Relaxed point defects in MgLiGeSe3 (P-31m)

Each is one defect in a periodic cell, named by the atoms that it adds and removes. Nearby atoms may have rearranged, and its site needn't be the most stable one. Unless it was free, the lattice is the bulk crystal's, which may come from another functional.

Li in place of one Se atom (Ge8Li9Mg8Se23, charge -3), relaxed in r2SCAN:
48
Lattice="-6.6078 0 6.9595 -6.6078 0 -6.9595 0 -11.445 0" pbc="T T T"
Mg -6.622 -7.715 -6.866
Mg -6.624 -3.737 -6.882
Ge -6.309 -11.44 -5.284
Se -7.89 -9.524 -5.196
Se -7.585 -5.723 -5.187
Se -7.882 -1.929 -5.214
Li -6.541 -3.629 -3.557
Li -6.541 -7.813 -3.545
Li -3.353 -2.276 -3.252
Li -3.336 -9.182 -3.24
Ge -6.702 -0.005 -2.024
Se -8.741 -7.556 -1.762
Se -5.575 -5.725 -1.805
Se -8.739 -3.887 -1.771
Se -5.342 -9.298 -1.656
Se -2.07 -7.657 -1.695
Se -2.075 -3.792 -1.705
Se -5.342 -2.153 -1.653
Se -2.26 0.001 -1.703
Se -9.402 0.001 -1.457
Ge -3.324 -5.725 -1.169
Ge -9.921 -5.719 -0.709
Mg -9.979 -9.226 -0.337
Mg -9.976 -2.215 -0.348
Mg -3.304 -9.608 0.01
Mg -6.633 -7.634 -0.031
Mg -6.637 -3.815 -0.032
Mg -3.303 -1.837 0.007
Ge -6.674 -0.002 0.557
Ge -3.293 -5.722 1.237
Se -7.868 -9.556 1.546
Se -7.867 -1.897 1.547
Se -11.144 -3.23 1.641
Li -9.584 -0.004 1.59
Se -4.479 0 1.585
Se -11.146 -8.222 1.668
Se -7.468 -5.724 1.673
Se -4.435 -7.727 1.767
Se -4.435 -3.719 1.767
Ge -9.991 -5.724 1.859
Li -3.502 -9.718 3.441
Li -3.481 -1.745 3.43
Li -6.564 -7.452 3.487
Li -6.579 -3.969 3.471
Se -5.654 -9.396 5.127
Se -5.655 -2.047 5.113
Se -5.564 -5.725 5.426
Ge -6.56 -0.005 6.058

Li in place of one Se atom (Ge8Li9Mg8Se23, charge +2, atomic moments summing to 0.6 μB), relaxed in r2SCAN:
48
Lattice="-6.6078 0 6.9595 -6.6078 0 -6.9595 0 -11.445 0" pbc="T T T"
Ge -6.757 -0.015 -5.305
Se -7.946 -9.42 -5.177
Se -7.729 -5.729 -5.246
Se -7.961 -2.046 -5.183
Li -6.694 -7.596 -3.578
Li -6.691 -3.855 -3.582
Li -3.291 -9.318 -3.425
Li -3.296 -2.128 -3.426
Se -5.539 -9.446 -1.88
Se -8.805 -7.652 -1.882
Se -8.807 -3.794 -1.886
Se -5.54 -1.998 -1.882
Se -5.66 -5.725 -1.827
Se -9.068 0 -1.805
Se -2.209 -7.712 -1.732
Se -2.214 -3.742 -1.739
Se -2.245 -0.001 -1.632
Ge -6.718 0.001 -1.459
Ge -10.017 -5.724 -1.273
Ge -3.391 -5.727 -1.229
Mg -9.877 -9.315 -0.225
Mg -9.878 -2.129 -0.23
Mg -6.686 -7.59 -0.083
Mg -6.691 -3.855 -0.089
Mg -3.432 -1.919 -0.056
Mg -3.433 -9.528 -0.049
Mg -0.109 -7.606 0
Mg -0.116 -3.846 -0.003
Ge -6.759 -11.443 0.9
Ge -9.997 -5.719 1.124
Ge -3.424 -5.724 1.163
Se -7.92 -9.504 1.635
Se -7.918 -1.937 1.633
Se -11.142 -7.743 1.664
Se -4.59 -7.726 1.686
Se -7.71 -5.719 1.668
Se -11.144 -3.692 1.655
Se -4.59 -3.722 1.679
Se -4.514 -0.001 1.674
Li -3.41 -9.468 3.413
Li -6.708 -7.548 3.434
Li -6.711 -3.89 3.437
Li -3.419 -1.977 3.412
Li -6.538 -0.001 3.559
Se -5.703 -5.723 5.173
Se -5.567 -9.5 5.311
Se -5.569 -1.952 5.301
Ge -6.606 -0.005 6.206

Li in place of one Se atom (Ge8Li9Mg8Se23, charge -2, atomic moments summing to 0.7 μB), loosely relaxed in r2SCAN:
48
Lattice="-6.6078 0 6.9595 -6.6078 0 -6.9595 0 -11.445 0" pbc="T T T"
Se -7.665 -5.726 -5.251
Se -8.002 -9.484 -5.227
Se -7.985 -1.968 -5.247
Ge -6.482 -11.435 -5.023
Li -6.677 -7.759 -3.628
Li -6.667 -3.689 -3.629
Li -3.392 -9.322 -3.437
Li -3.391 -2.129 -3.441
Ge -6.699 -0.004 -2.06
Se -5.462 -9.313 -1.772
Se -2.181 -7.703 -1.775
Se -5.652 -5.723 -1.835
Se -2.181 -3.751 -1.782
Se -5.458 -2.136 -1.768
Se -9.229 -0.003 -1.816
Se -8.837 -7.59 -1.741
Se -8.837 -3.859 -1.743
Se -2.262 -0.001 -1.661
Ge -3.38 -5.725 -1.256
Ge -10.015 -5.724 -0.724
Mg -9.923 -9.392 -0.263
Mg -9.913 -2.054 -0.262
Mg -3.398 -9.575 -0.032
Mg -0.082 -7.707 0.007
Mg -6.724 -7.608 -0.04
Mg -6.725 -3.835 -0.038
Mg -0.08 -3.744 0.002
Mg -3.394 -1.872 -0.03
Ge -6.754 0 0.49
Ge -3.359 -5.722 1.154
Se -7.87 -9.57 1.543
Se -7.868 -1.877 1.547
Se -4.578 -11.443 1.554
Se -11.237 -8.213 1.579
Se -11.225 -3.245 1.569
Se -4.529 -7.713 1.689
Se -7.577 -5.72 1.665
Se -4.527 -3.731 1.691
Ge -10.107 -5.724 1.83
Li -6.748 -11.437 3.367
Li -3.441 -9.525 3.4
Li -3.417 -1.928 3.392
Li -6.623 -7.429 3.453
Li -6.627 -4.017 3.453
Se -5.653 -9.515 5.14
Se -5.649 -1.929 5.148
Se -5.651 -5.725 5.363
Ge -6.605 -0.002 6.29

Mg in place of one Ge atom (Ge7Li8Mg9Se24, charge -2), relaxed in r2SCAN:
48
Lattice="-6.6078 0 6.9595 -6.6078 0 -6.9595 0 -11.445 0" pbc="T T T"
Se -7.613 -5.721 -5.295
Se -7.87 -9.317 -5.234
Se -7.868 -2.124 -5.233
Mg -6.61 -11.443 -5.11
Li -6.735 -7.655 -3.581
Li -6.733 -3.785 -3.58
Se -8.884 -11.442 -1.793
Se -5.465 -9.453 -1.785
Se -2.158 -7.718 -1.811
Se -5.612 -5.72 -1.804
Se -2.161 -3.72 -1.812
Se -5.462 -1.989 -1.779
Se -2.274 -11.441 -1.713
Se -8.771 -7.698 -1.716
Se -8.771 -3.742 -1.717
Ge -3.3 -5.72 -1.277
Ge -9.945 -5.72 -1.166
Ge -6.603 0.001 -1.192
Mg -6.611 -7.611 -0.054
Mg -6.612 -3.829 -0.051
Mg -9.967 -9.563 -0.005
Mg -3.249 -9.568 -0.026
Mg -0.013 -7.717 -0.008
Mg -0.012 -3.725 -0.009
Mg -9.964 -1.878 -0.008
Mg -3.246 -1.871 -0.026
Ge -3.299 -5.72 1.118
Ge -6.596 -11.441 1.199
Ge -9.943 -5.719 1.225
Se -4.307 -11.443 1.735
Se -7.705 -9.414 1.698
Se -4.51 -7.68 1.653
Se -7.633 -5.72 1.723
Se -4.512 -3.763 1.659
Se -7.703 -2.025 1.7
Se -10.739 0 1.716
Se -11.066 -7.723 1.769
Se -11.069 -3.717 1.765
Li -9.837 -9.687 3.441
Li -3.317 -9.44 3.429
Li -3.314 -1.999 3.43
Li -9.833 -1.751 3.443
Li -6.542 -7.678 3.506
Li -6.545 -3.762 3.51
Se -5.441 -9.449 5.236
Se -5.623 -5.72 5.227
Se -5.439 -1.993 5.236
Ge -6.581 0.001 6.168

Mg in place of one Ge atom (Ge7Li8Mg9Se24, charge -4), relaxed in r2SCAN:
48
Lattice="-6.6078 0 6.9595 -6.6078 0 -6.9595 0 -11.445 0" pbc="T T T"
Mg -6.62 -7.701 -6.878
Mg -6.618 -3.747 -6.882
Se -7.88 -9.314 -5.175
Se -7.591 -5.722 -5.197
Se -7.877 -2.134 -5.173
Mg -6.638 0 -4.777
Li -6.634 -7.708 -3.457
Li -6.627 -3.734 -3.453
Ge -6.588 -0.001 -2.007
Se -2.235 -11.442 -1.657
Se -5.298 -9.249 -1.662
Se -8.767 -7.707 -1.713
Se -2.091 -7.677 -1.719
Se -5.61 -5.721 -1.711
Se -2.094 -3.761 -1.721
Se -8.766 -3.737 -1.714
Se -5.3 -2.193 -1.653
Se -9.164 0 -1.705
Ge -9.912 -5.722 -1.169
Ge -3.3 -5.72 -1.169
Mg -9.97 -9.605 0.036
Mg -3.266 -9.592 0.028
Mg -6.583 -7.651 -0.005
Mg -6.582 -3.793 0.001
Mg -9.966 -1.841 0.034
Mg -3.263 -1.849 0.032
Ge -6.618 -11.444 0.594
Ge -9.912 -5.722 1.224
Ge -3.293 -5.722 1.24
Se -4.413 -11.443 1.618
Se -7.7 -9.477 1.562
Se -7.7 -1.966 1.566
Se -11.043 -7.714 1.798
Se -4.501 -7.67 1.789
Se -7.614 -5.721 1.76
Se -4.502 -3.777 1.797
Se -11.044 -3.73 1.792
Se -10.776 -0.002 1.826
Li -9.834 -9.669 3.53
Li -3.389 -9.567 3.515
Li -6.565 -7.703 3.541
Li -6.566 -3.741 3.55
Li -3.385 -1.88 3.519
Li -9.828 -1.77 3.533
Se -5.519 -9.418 5.339
Se -5.602 -5.726 5.289
Se -5.518 -2.025 5.335
Ge -6.596 -0.001 6.36

Mg in place of one Ge atom (Ge7Li8Mg9Se24, charge -1, atomic moments summing to 0.6 μB), relaxed in r2SCAN:
48
Lattice="-6.6078 0 6.9595 -6.6078 0 -6.9595 0 -11.445 0" pbc="T T T"
Se -7.833 -9.361 -5.309
Se -7.628 -5.719 -5.258
Se -7.831 -2.08 -5.304
Mg -6.581 -11.442 -4.927
Li -6.735 -7.664 -3.589
Li -6.73 -3.771 -3.586
Se -8.879 -11.442 -1.797
Se -5.458 -9.465 -1.801
Se -2.164 -7.714 -1.791
Se -5.616 -5.72 -1.797
Se -2.166 -3.726 -1.791
Se -5.458 -1.98 -1.792
Se -2.271 -11.443 -1.688
Se -8.783 -7.712 -1.736
Se -8.784 -3.73 -1.737
Ge -3.312 -5.721 -1.25
Ge -9.94 -5.721 -1.18
Ge -6.601 0.001 -1.18
Mg -6.609 -7.609 -0.058
Mg -6.61 -3.83 -0.054
Mg -9.926 -9.55 0.012
Mg -3.284 -9.531 -0.014
Mg -0.023 -7.663 0.004
Mg -0.024 -3.776 0.007
Mg -9.923 -1.891 0.014
Mg -3.282 -1.908 -0.009
Ge -3.312 -5.719 1.148
Ge -6.591 -11.441 1.209
Ge -9.939 -5.72 1.213
Se -10.751 -11.443 1.684
Se -4.299 -11.442 1.733
Se -7.695 -9.413 1.706
Se -11.071 -7.718 1.748
Se -4.511 -7.687 1.683
Se -7.633 -5.72 1.713
Se -4.513 -3.753 1.688
Se -11.073 -3.722 1.747
Se -7.696 -2.024 1.711
Li -9.833 -9.645 3.414
Li -3.268 -9.46 3.399
Li -3.268 -1.979 3.402
Li -9.838 -1.796 3.416
Li -6.585 -7.65 3.493
Li -6.583 -3.794 3.497
Se -5.623 -5.722 5.209
Se -5.46 -9.472 5.284
Se -5.459 -1.968 5.29
Ge -6.611 -11.442 6.026

Mg in place of one Ge atom (Ge7Li8Mg9Se24, charge -3, atomic moments summing to 0.6 μB), loosely relaxed in r2SCAN:
48
Lattice="-6.6078 0 6.9595 -6.6078 0 -6.9595 0 -11.445 0" pbc="T T T"
Mg -6.611 -7.712 -6.896
Mg -6.611 -3.733 -6.897
Se -7.872 -9.326 -5.176
Se -7.598 -5.723 -5.227
Se -7.868 -2.12 -5.17
Mg -6.626 -11.444 -4.76
Li -6.669 -7.674 -3.497
Li -6.662 -3.769 -3.491
Se -2.245 -11.444 -1.656
Se -5.357 -9.295 -1.724
Se -8.767 -7.702 -1.709
Se -2.112 -7.702 -1.739
Se -5.595 -5.722 -1.737
Se -8.767 -3.743 -1.709
Se -2.115 -3.739 -1.738
Se -5.355 -2.147 -1.715
Se -9.084 0.001 -1.75
Ge -6.603 0 -1.691
Ge -9.927 -5.722 -1.16
Ge -3.285 -5.722 -1.193
Mg -9.973 -9.574 0.038
Mg -3.255 -9.591 0.019
Mg -6.604 -7.626 -0.012
Mg -6.604 -3.816 -0.007
Mg -9.968 -1.872 0.036
Mg -3.251 -1.85 0.025
Ge -6.613 -11.442 0.8
Ge -9.919 -5.721 1.232
Ge -3.295 -5.722 1.21
Se -7.702 -9.463 1.599
Se -7.701 -1.978 1.603
Se -4.388 -11.444 1.656
Se -4.503 -7.682 1.737
Se -4.505 -3.765 1.744
Se -11.044 -7.716 1.802
Se -7.617 -5.722 1.76
Se -11.047 -3.728 1.799
Se -10.773 -0.002 1.799
Li -9.83 -9.676 3.51
Li -3.372 -9.518 3.495
Li -6.547 -7.699 3.544
Li -3.369 -1.927 3.499
Li -9.825 -1.765 3.513
Li -6.549 -3.745 3.551
Se -5.485 -9.444 5.328
Se -5.613 -5.724 5.275
Se -5.483 -2.003 5.327
Ge -6.592 -0.002 6.363

Mg in place of one Se atom (Ge8Li8Mg9Se23, charge +2), relaxed in r2SCAN:
48
Lattice="-6.6078 0 6.9595 -6.6078 0 -6.9595 0 -11.445 0" pbc="T T T"
Mg -6.633 -7.641 -6.899
Mg -6.634 -3.804 -6.9
Ge -6.489 -0.002 -5.586
Se -7.826 -9.48 -5.244
Se -7.657 -5.723 -5.192
Se -7.824 -1.969 -5.246
Li -6.707 -7.627 -3.581
Li -6.698 -3.819 -3.58
Mg -4.86 -0.002 -3.475
Se -5.503 -9.52 -1.872
Se -5.498 -1.918 -1.861
Se -8.714 -7.66 -1.799
Se -5.602 -5.722 -1.782
Se -8.715 -3.785 -1.805
Se -2.286 -0.004 -1.781
Se -9.043 0.001 -1.675
Se -2.115 -7.675 -1.645
Se -2.117 -3.772 -1.644
Ge -9.926 -5.723 -1.215
Ge -3.337 -5.724 -1.155
Ge -6.757 -11.441 -1.127
Mg -9.863 -9.326 -0.179
Mg -9.861 -2.117 -0.182
Mg -3.289 -9.541 -0.013
Mg -6.639 -7.51 0.014
Mg -6.641 -3.932 0.012
Mg -3.29 -1.905 -0.013
Ge -6.629 -11.442 1.247
Ge -9.91 -5.721 1.186
Ge -3.35 -5.72 1.225
Se -4.342 -11.443 1.71
Se -7.83 -9.457 1.667
Se -11.061 -7.746 1.743
Se -4.515 -7.734 1.7
Se -11.058 -3.695 1.743
Se -4.519 -3.708 1.694
Se -7.833 -1.982 1.664
Se -7.637 -5.72 1.798
Li -3.347 -9.519 3.424
Li -3.347 -1.928 3.42
Li -9.524 -9.046 3.501
Li -6.56 -7.615 3.509
Li -6.566 -3.823 3.509
Li -9.525 -2.406 3.5
Se -5.477 -9.434 5.244
Se -5.478 -2.011 5.243
Se -5.607 -5.722 5.253
Ge -6.551 0 5.892

Mg in place of one Se atom (Ge8Li8Mg9Se23, charge +4), loosely relaxed in r2SCAN:
48
Lattice="-6.6078 0 6.9595 -6.6078 0 -6.9595 0 -11.445 0" pbc="T T T"
Mg -6.724 -3.87 -6.819
Se -7.261 -9.974 -5.796
Ge -5.865 -0.628 -5.277
Se -7.665 -5.857 -5.215
Se -7.786 -2.037 -5.094
Li -6.879 -3.924 -3.643
Li -6.547 -7.487 -3.542
Li -9.84 -1.88 -3.533
Li -3.475 -8.789 -3.34
Li -4.104 -3.662 -3.01
Se -8.719 -7.632 -1.955
Se -5.463 -5.616 -1.897
Se -8.731 -3.753 -1.898
Se -8.989 -11.414 -1.768
Se -5.589 -9.368 -1.845
Se -2.429 -11.41 -1.699
Se -2.07 -3.696 -1.678
Se -5.474 -1.895 -1.737
Se -2.108 -7.702 -1.622
Ge -9.949 -5.694 -1.369
Ge -6.689 -11.379 -1.248
Ge -3.218 -5.698 -1.092
Se -12.192 -1.43 -0.795
Mg -9.856 -9.288 -0.307
Mg -6.599 -7.45 -0.194
Mg -9.649 -2.064 -0.221
Mg -3.518 -9.493 -0.079
Mg -6.564 -3.843 -0.12
Mg -3.303 -1.885 0.041
Ge -9.881 -5.725 1.014
Ge -6.653 -11.399 1.154
Ge -3.378 -5.711 1.279
Se -11.028 -3.705 1.536
Se -11.089 -7.687 1.577
Se -7.604 -5.736 1.597
Se -4.369 -11.392 1.731
Se -4.55 -7.73 1.679
Se -4.487 -3.661 1.742
Se -7.842 -1.948 1.745
Se -8.191 -9.681 1.811
Mg -9.591 -0.361 2.787
Li -6.704 -3.952 3.339
Li -3.404 -9.525 3.375
Li -6.702 -7.481 3.425
Se -5.452 -9.246 5.003
Se -5.637 -5.531 5.138
Ge -6.835 -10.856 5.915
Mg -6.514 -7.487 6.829

Mg in place of one Se atom (Ge8Li8Mg9Se23, charge -2), loosely relaxed in r2SCAN:
48
Lattice="-6.6078 0 6.9595 -6.6078 0 -6.9595 0 -11.445 0" pbc="T T T"
Mg -6.576 -7.69 -6.86
Mg -6.588 -3.771 -6.887
Ge -6.471 -0.007 -5.504
Se -7.915 -1.944 -5.257
Se -7.921 -9.518 -5.237
Se -7.569 -5.725 -5.173
Li -6.552 -3.652 -3.557
Li -6.558 -7.783 -3.534
Mg -4.955 -11.395 -3.304
Se -2.272 -11.443 -1.791
Se -5.265 -9.315 -1.756
Se -5.563 -5.713 -1.8
Se -5.278 -2.093 -1.787
Ge -7.041 -11.435 -1.743
Se -8.738 -7.608 -1.71
Se -2.017 -7.649 -1.682
Se -8.737 -3.851 -1.719
Se -2.037 -3.797 -1.701
Se -9.518 -0.008 -1.53
Ge -3.296 -5.726 -1.195
Ge -9.899 -5.727 -0.684
Mg -9.859 -9.319 -0.157
Mg -9.855 -2.138 -0.167
Mg -3.303 -1.884 -0.053
Mg -3.293 -9.558 -0.039
Mg -6.604 -7.592 -0.029
Mg -6.607 -3.842 -0.037
Ge -6.678 -11.44 0.72
Ge -3.263 -5.721 1.206
Se -4.446 -0.001 1.528
Se -7.753 -9.483 1.569
Se -7.762 -1.953 1.568
Se -11.146 -8.252 1.716
Se -4.422 -7.715 1.726
Se -7.458 -5.715 1.696
Se -4.426 -3.722 1.708
Se -11.147 -3.247 1.673
Ge -9.981 -5.728 1.887
Li -6.525 -7.463 3.436
Li -6.539 -3.955 3.423
Li -3.469 -1.862 3.444
Li -3.473 -9.587 3.46
Li -9.529 -9.098 3.502
Li -9.587 -2.35 3.489
Se -5.616 -9.382 5.141
Se -5.621 -2.066 5.127
Se -5.527 -5.729 5.423
Ge -6.532 -0.004 5.9

Mg in place of one Se atom (Ge8Li8Mg9Se23, charge +1, atomic moments summing to 0.5 μB), loosely relaxed in r2SCAN:
48
Lattice="-6.6078 0 6.9595 -6.6078 0 -6.9595 0 -11.445 0" pbc="T T T"
Mg -6.616 -7.702 -6.934
Mg -6.617 -3.749 -6.94
Ge -6.297 -0.008 -5.522
Se -7.788 -9.527 -5.288
Se -7.795 -1.928 -5.296
Se -7.628 -5.723 -5.244
Li -6.734 -7.655 -3.607
Li -6.726 -3.796 -3.613
Mg -4.847 -11.435 -3.245
Se -2.472 -0.001 -2.018
Se -8.706 -7.636 -1.791
Se -5.611 -5.721 -1.773
Se -8.702 -3.807 -1.799
Se -5.616 -1.976 -1.754
Se -9.061 -11.44 -1.685
Se -5.606 -9.455 -1.744
Se -2.133 -7.684 -1.666
Se -2.134 -3.757 -1.67
Ge -9.96 -5.721 -1.229
Ge -3.341 -5.721 -1.159
Ge -6.801 -11.439 -1.076
Mg -9.881 -9.32 -0.202
Mg -9.882 -2.123 -0.212
Mg -3.278 -1.838 -0.055
Mg -3.272 -9.605 -0.046
Mg -6.638 -7.516 0.035
Mg -6.642 -3.929 0.033
Ge -9.911 -5.723 1.175
Ge -3.333 -5.723 1.221
Ge -6.653 -11.443 1.286
Se -7.849 -9.446 1.669
Se -4.488 -7.743 1.703
Se -11.05 -3.697 1.742
Se -4.488 -3.7 1.692
Se -7.855 -1.995 1.663
Se -4.352 0.001 1.746
Se -11.052 -7.747 1.75
Se -7.641 -5.72 1.811
Li -3.312 -9.498 3.409
Li -3.304 -1.952 3.407
Li -9.525 -9.126 3.51
Li -6.528 -7.645 3.519
Li -6.527 -3.8 3.517
Li -9.521 -2.312 3.508
Se -5.415 -9.42 5.228
Se -5.642 -5.724 5.236
Se -5.415 -2.027 5.22
Ge -6.547 -0.004 5.932

Mg in place of one Se atom (Ge8Li8Mg9Se23, charge +3, atomic moments summing to 0.6 μB), relaxed in r2SCAN:
48
Lattice="-6.6078 0 6.9595 -6.6078 0 -6.9595 0 -11.445 0" pbc="T T T"
Mg -6.689 -3.815 -6.823
Se -7.372 -9.9 -5.822
Ge -5.898 -0.539 -5.366
Se -7.637 -5.827 -5.22
Se -7.797 -2.003 -5.126
Li -6.553 -7.527 -3.557
Li -6.884 -3.878 -3.641
Li -9.809 -1.883 -3.54
Li -3.474 -8.934 -3.276
Li -4.113 -3.62 -2.976
Se -8.685 -7.619 -1.923
Se -5.461 -5.618 -1.882
Se -8.734 -3.781 -1.874
Se -8.986 -11.428 -1.761
Se -2.614 -11.392 -1.833
Se -5.607 -9.352 -1.794
Se -2.096 -7.674 -1.67
Se -2.057 -3.677 -1.687
Se -5.563 -1.962 -1.71
Ge -9.951 -5.713 -1.319
Ge -6.688 -11.388 -1.243
Ge -3.206 -5.685 -1.116
Se -12.137 -1.45 -0.778
Mg -9.851 -9.299 -0.314
Mg -9.66 -2.096 -0.213
Mg -3.44 -9.511 -0.073
Mg -6.597 -7.477 -0.143
Mg -6.59 -3.863 -0.088
Mg -3.332 -1.85 -0.016
Ge -9.884 -5.765 1.075
Ge -6.655 -11.408 1.154
Ge -3.348 -5.704 1.257
Se -11.075 -7.747 1.627
Se -7.59 -5.749 1.63
Se -11.005 -3.727 1.577
Se -4.372 -11.398 1.73
Se -4.502 -7.729 1.673
Se -4.472 -3.664 1.735
Se -8.165 -9.669 1.786
Se -7.854 -1.948 1.754
Mg -9.706 -0.374 2.693
Li -3.353 -9.518 3.374
Li -6.678 -3.935 3.356
Li -6.633 -7.477 3.457
Se -5.36 -9.17 5.015
Se -5.633 -5.517 5.177
Ge -6.888 -10.838 5.796
Mg -6.515 -7.531 6.842

Mg in place of one Se atom (Ge8Li8Mg9Se23, charge -1, atomic moments summing to 0.6 μB), relaxed in r2SCAN:
48
Lattice="-6.6078 0 6.9595 -6.6078 0 -6.9595 0 -11.445 0" pbc="T T T"
Mg -6.572 -7.696 -6.881
Mg -6.574 -3.745 -6.888
Ge -6.53 0.001 -5.545
Se -7.936 -9.494 -5.272
Se -7.934 -1.954 -5.282
Se -7.572 -5.723 -5.184
Li -6.631 -7.753 -3.584
Li -6.624 -3.687 -3.59
Mg -4.931 -0.011 -3.454
Se -5.368 -9.397 -1.818
Se -5.563 -5.722 -1.799
Se -5.362 -2.054 -1.807
Se -2.299 -0.004 -1.815
Se -2.062 -7.675 -1.688
Se -8.744 -7.593 -1.701
Se -8.743 -3.846 -1.709
Se -2.063 -3.781 -1.691
Se -9.276 -11.441 -1.648
Ge -6.836 0 -1.441
Ge -3.296 -5.727 -1.192
Ge -9.923 -5.718 -0.698
Mg -9.867 -9.348 -0.199
Mg -9.861 -2.087 -0.207
Mg -3.319 -9.549 -0.056
Mg -3.319 -1.899 -0.054
Mg -6.642 -7.541 -0.003
Mg -6.643 -3.903 -0.004
Ge -6.645 0.001 0.973
Ge -3.269 -5.723 1.202
Se -4.389 -11.444 1.594
Se -7.754 -9.467 1.607
Se -7.754 -1.978 1.609
Se -11.131 -8.27 1.704
Se -4.453 -7.713 1.701
Se -7.529 -5.723 1.739
Se -4.453 -3.733 1.698
Se -11.139 -3.146 1.69
Ge -10.052 -5.717 1.863
Li -3.415 -9.557 3.419
Li -3.405 -1.898 3.42
Li -9.52 -9.106 3.465
Li -6.517 -7.459 3.478
Li -6.522 -3.976 3.471
Li -9.528 -2.353 3.471
Se -5.557 -9.421 5.135
Se -5.56 -2.017 5.129
Se -5.554 -5.721 5.412
Ge -6.555 -11.444 5.877

Mg in place of one Se atom (Ge8Li8Mg9Se23, charge -3, atomic moments summing to 0.6 μB), loosely relaxed in r2SCAN:
48
Lattice="-6.6078 0 6.9595 -6.6078 0 -6.9595 0 -11.445 0" pbc="T T T"
Mg -6.573 -7.723 -6.869
Mg -6.585 -3.74 -6.895
Ge -6.324 -0.01 -5.45
Se -7.898 -9.552 -5.275
Se -7.893 -1.913 -5.293
Se -7.555 -5.726 -5.183
Li -6.571 -3.643 -3.557
Li -6.579 -7.799 -3.535
Mg -4.863 -11.385 -3.186
Se -2.426 -11.441 -2.052
Ge -7.04 -11.437 -1.768
Se -5.562 -5.715 -1.794
Se -5.358 -9.259 -1.678
Se -2.028 -7.661 -1.698
Se -8.743 -7.598 -1.686
Se -8.744 -3.859 -1.697
Se -2.049 -3.786 -1.722
Se -5.367 -2.153 -1.713
Se -9.505 -0.007 -1.549
Ge -3.297 -5.726 -1.199
Ge -9.909 -5.726 -0.668
Mg -9.899 -9.325 -0.163
Mg -9.899 -2.131 -0.177
Mg -3.292 -9.6 -0.097
Mg -3.3 -1.841 -0.112
Mg -6.605 -7.594 -0.003
Mg -6.607 -3.835 -0.017
Ge -6.696 0.001 0.7
Ge -3.249 -5.722 1.205
Se -4.446 -0.003 1.507
Se -7.757 -9.478 1.567
Se -7.773 -1.96 1.567
Se -11.149 -8.243 1.741
Se -4.394 -7.719 1.735
Se -7.439 -5.713 1.716
Se -4.395 -3.719 1.713
Se -11.149 -3.257 1.693
Ge -9.972 -5.728 1.906
Li -3.465 -9.596 3.442
Li -6.506 -3.926 3.447
Li -3.457 -1.858 3.429
Li -9.536 -9.154 3.487
Li -6.488 -7.485 3.467
Li -9.609 -2.278 3.485
Se -5.574 -2.088 5.136
Se -5.567 -9.365 5.152
Se -5.537 -5.726 5.446
Ge -6.567 -0.008 5.947

Ge in place of one Li atom (Ge9Li7Mg8Se24, charge +3), relaxed in r2SCAN:
48
Lattice="-6.6078 0 6.9595 -6.6078 0 -6.9595 0 -11.445 0" pbc="T T T"
Ge -6.561 -0.031 -5.681
Se -7.774 -1.998 -5.203
Se -7.678 -9.405 -5.089
Se -7.647 -5.804 -5.138
Ge -6.604 -7.632 -3.483
Li -6.623 -3.704 -3.476
Se -5.54 -9.401 -1.873
Se -8.676 -7.666 -1.824
Se -5.569 -5.798 -1.831
Se -5.442 -1.993 -1.762
Se -8.934 -0.043 -1.814
Se -2.298 -11.403 -1.692
Se -2.12 -7.755 -1.72
Se -8.763 -3.714 -1.73
Se -2.134 -3.73 -1.723
Ge -6.656 -0.029 -1.281
Ge -9.921 -5.688 -1.216
Ge -3.224 -5.746 -1.219
Mg -9.911 -9.781 0.001
Mg -3.309 -9.487 -0.002
Mg -13.145 -3.709 -0.047
Mg -6.692 -3.707 0.046
Mg -9.911 -1.914 -0.005
Mg -3.307 -1.903 0.001
Mg -6.635 -7.587 0.073
Ge -6.601 -11.388 1.132
Ge -9.915 -5.682 1.224
Ge -3.385 -5.745 1.219
Se -4.311 -11.408 1.692
Se -7.8 -9.41 1.664
Se -4.49 -7.754 1.721
Se -11.071 -3.714 1.734
Se -4.484 -3.732 1.718
Se -7.755 -1.913 1.727
Se -11.141 -7.674 1.839
Se -7.624 -5.68 1.751
Se -10.89 -0.046 1.813
Li -9.827 -9.584 3.478
Li -3.388 -9.591 3.484
Li -6.61 -7.611 3.482
Li -6.618 -3.753 3.48
Li -9.863 -1.924 3.496
Li -3.336 -1.927 3.459
Se -5.602 -5.68 5.211
Se -5.468 -1.912 5.226
Se -5.411 -9.409 5.301
Ge -6.614 -11.389 5.824
Mg -6.582 -7.587 6.887

Ge in place of one Li atom (Ge9Li7Mg8Se24, charge -1), relaxed in r2SCAN:
48
Lattice="-6.6078 0 6.9595 -6.6078 0 -6.9595 0 -11.445 0" pbc="T T T"
Mg -6.582 -3.84 -6.934
Ge -6.627 -0.01 -5.75
Se -7.82 -9.46 -5.258
Se -7.649 -5.692 -5.247
Se -7.792 -1.996 -5.22
Ge -6.679 -7.447 -3.509
Li -6.667 -3.821 -3.455
Li -3.258 -9.55 -3.432
Li -3.268 -1.904 -3.414
Ge -3.23 -5.714 -2.587
Se -2.135 -7.727 -1.777
Se -2.119 -3.716 -1.759
Se -2.32 -11.439 -1.703
Se -5.459 -9.481 -1.734
Se -5.544 -5.699 -1.741
Se -5.473 -1.987 -1.734
Se -8.915 -0.002 -1.747
Se -8.777 -7.668 -1.562
Se -8.757 -3.744 -1.583
Ge -6.627 -0.012 -1.166
Ge -9.902 -5.685 -0.772
Mg -9.911 -9.603 0.009
Mg -3.378 -9.497 0.023
Mg -0.027 -7.542 -0.021
Mg -3.363 -1.952 0.035
Mg -9.906 -1.897 0.027
Mg -6.561 -7.676 0.086
Mg -6.592 -3.713 0.086
Ge -3.371 -5.724 0.633
Ge -6.615 -11.435 1.228
Se -4.445 -7.725 1.693
Ge -9.877 -5.679 1.747
Se -4.455 -3.718 1.685
Se -10.941 -11.439 1.763
Se -4.322 -11.433 1.759
Se -7.795 -9.465 1.762
Se -11.114 -7.807 1.76
Se -7.453 -5.699 1.756
Se -11.106 -3.59 1.784
Se -7.787 -1.948 1.797
Li -3.372 -9.482 3.463
Li -6.52 -7.639 3.476
Li -6.521 -3.77 3.484
Li -3.355 -2.003 3.464
Se -5.454 -9.448 5.26
Se -5.523 -5.695 5.328
Se -5.446 -1.976 5.253
Ge -6.623 -11.438 5.778
